Relaxed structures from a DFT study of atomic H adsorbed on Ir(111) precovered with 15.5 Si per nm²

They can include metastable forms and reference structures, such as a clean host or a free molecule. Learned potentials proposed many of the starting structures, and made any amorphous part.

A slab (HIr150Si25), relaxed in rev-vdW-DF2 with the first 100 atoms held:
176
Lattice="13.643 0 0 -6.8215 11.8152 0 0 0 27.5" pbc="T T F"
Ir 1.364 0.788 6
Ir 4.093 0.788 6
Ir 6.821 0.788 6
Ir 9.55 0.788 6
Ir 12.279 0.788 6
Ir 0 3.151 6
Ir 2.729 3.151 6
Ir 5.457 3.151 6
Ir 8.186 3.151 6
Ir 10.914 3.151 6
Ir -1.364 5.514 6
Ir 1.364 5.514 6
Ir 4.093 5.514 6
Ir 6.822 5.514 6
Ir 9.55 5.514 6
Ir -2.729 7.877 6
Ir 0 7.877 6
Ir 2.729 7.877 6
Ir 5.457 7.877 6
Ir 8.186 7.877 6
Ir -4.093 10.24 6
Ir -1.364 10.24 6
Ir 1.364 10.24 6
Ir 4.093 10.24 6
Ir 6.822 10.24 6
Ir 0 0 8.228
Ir 2.729 0 8.228
Ir 5.457 0 8.228
Ir 8.186 0 8.228
Ir 10.914 0 8.228
Ir -1.364 2.363 8.228
Ir 1.364 2.363 8.228
Ir 4.093 2.363 8.228
Ir 6.822 2.363 8.228
Ir 9.55 2.363 8.228
Ir -2.729 4.726 8.228
Ir 0 4.726 8.228
Ir 2.729 4.726 8.228
Ir 5.457 4.726 8.228
Ir 8.186 4.726 8.228
Ir -4.093 7.089 8.228
Ir -1.364 7.089 8.228
Ir 1.364 7.089 8.228
Ir 4.093 7.089 8.228
Ir 6.821 7.089 8.228
Ir -5.457 9.452 8.228
Ir -2.729 9.452 8.228
Ir 0 9.452 8.228
Ir 2.729 9.452 8.228
Ir 5.457 9.452 8.228
Ir 0 1.575 10.456
Ir 2.729 1.575 10.456
Ir 5.457 1.575 10.456
Ir 8.186 1.575 10.456
Ir 10.914 1.575 10.456
Ir -1.364 3.938 10.456
Ir 1.364 3.938 10.456
Ir 4.093 3.938 10.456
Ir 6.822 3.938 10.456
Ir 9.55 3.938 10.456
Ir -2.729 6.301 10.456
Ir 0 6.301 10.456
Ir 2.729 6.301 10.456
Ir 5.457 6.301 10.456
Ir 8.186 6.301 10.456
Ir -4.093 8.665 10.456
Ir -1.364 8.665 10.456
Ir 1.364 8.665 10.456
Ir 4.093 8.665 10.456
Ir 6.821 8.665 10.456
Ir -5.457 11.027 10.456
Ir -2.729 11.027 10.456
Ir 0 11.027 10.456
Ir 2.729 11.027 10.456
Ir 5.457 11.027 10.456
Ir 1.364 0.788 12.684
Ir 4.093 0.788 12.684
Ir 6.821 0.788 12.684
Ir 9.55 0.788 12.684
Ir 12.279 0.788 12.684
Ir 0 3.151 12.684
Ir 2.729 3.151 12.684
Ir 5.457 3.151 12.684
Ir 8.186 3.151 12.684
Ir 10.914 3.151 12.684
Ir -1.364 5.514 12.684
Ir 1.364 5.514 12.684
Ir 4.093 5.514 12.684
Ir 6.822 5.514 12.684
Ir 9.55 5.514 12.684
Ir -2.729 7.877 12.684
Ir 0 7.877 12.684
Ir 2.729 7.877 12.684
Ir 5.457 7.877 12.684
Ir 8.186 7.877 12.684
Ir -4.093 10.24 12.684
Ir -1.364 10.24 12.684
Ir 1.364 10.24 12.684
Ir 4.093 10.24 12.684
Ir 6.822 10.24 12.684
Ir 2.724 0.002 14.9
Ir 5.456 0.001 14.898
Ir 8.184 0.001 14.897
Ir 10.915 0.001 14.899
Ir -1.366 2.364 14.9
Ir 1.362 2.364 14.9
Ir 4.089 2.366 14.9
Ir 6.82 2.363 14.894
Ir 9.55 2.365 14.899
Ir -0.002 4.726 14.9
Ir 2.729 4.728 14.899
Ir 5.457 4.732 14.906
Ir 8.183 4.731 14.904
Ir 10.911 4.728 14.899
Ir -1.367 7.088 14.899
Ir 1.363 7.088 14.899
Ir 4.097 7.088 14.905
Ir 6.82 7.09 14.907
Ir 9.544 7.089 14.904
Ir 5.459 9.449 14.905
Ir 8.181 9.45 14.906
Ir -2.729 9.454 14.894
Ir -0.001 9.453 14.897
Ir 2.726 9.454 14.895
Ir 6.82 11.814 14.899
Ir 0 1.575 17.197
Ir 2.727 1.576 17.19
Ir 5.456 1.572 17.194
Ir 8.188 1.571 17.194
Ir 10.916 1.575 17.19
Ir -1.364 3.938 17.197
Ir 1.364 3.938 17.197
Ir 4.093 3.933 17.207
Ir 6.823 3.924 17.168
Ir 9.552 3.932 17.206
Ir -2.722 6.303 17.206
Ir 0.001 6.3 17.19
Ir 2.724 6.303 17.204
Ir 8.206 6.29 17.237
Ir -4.08 8.67 17.168
Ir -1.36 8.665 17.194
Ir 1.36 8.665 17.194
Ir 4.079 8.672 17.168
Ir -5.453 11.03 17.207
Ir -2.726 11.03 17.194
Ir 0 11.027 17.199
Ir 2.726 11.031 17.194
Ir 5.453 11.03 17.204
Ir 5.442 6.293 17.254
Ir 6.821 8.682 17.253
Si 6.842 7.078 19.005
Si 6.824 2.335 19.146
Si -2.703 9.464 19.146
Si 2.707 9.465 19.146
Si 0.002 0.016 19.158
Si 2.742 0.013 19.157
Si 8.189 0 19.154
Si 10.905 0.013 19.156
Si 4.088 2.344 19.157
Si 9.562 2.343 19.157
Si -1.361 2.363 19.156
Si 1.366 2.362 19.156
Si 5.455 4.638 19.158
Si 8.196 4.637 19.155
Si -2.713 4.717 19.159
Si 0.002 4.723 19.156
Si 2.715 4.716 19.157
Si -4.011 7.125 19.156
Si -1.341 7.089 19.157
Si 1.348 7.09 19.156
Si 4.014 7.124 19.154
Si 0.001 9.45 19.154
Si -5.382 9.498 19.157
Si 5.388 9.502 19.154
Si -1.361 11.813 19.154
H 6.806 7.098 20.493
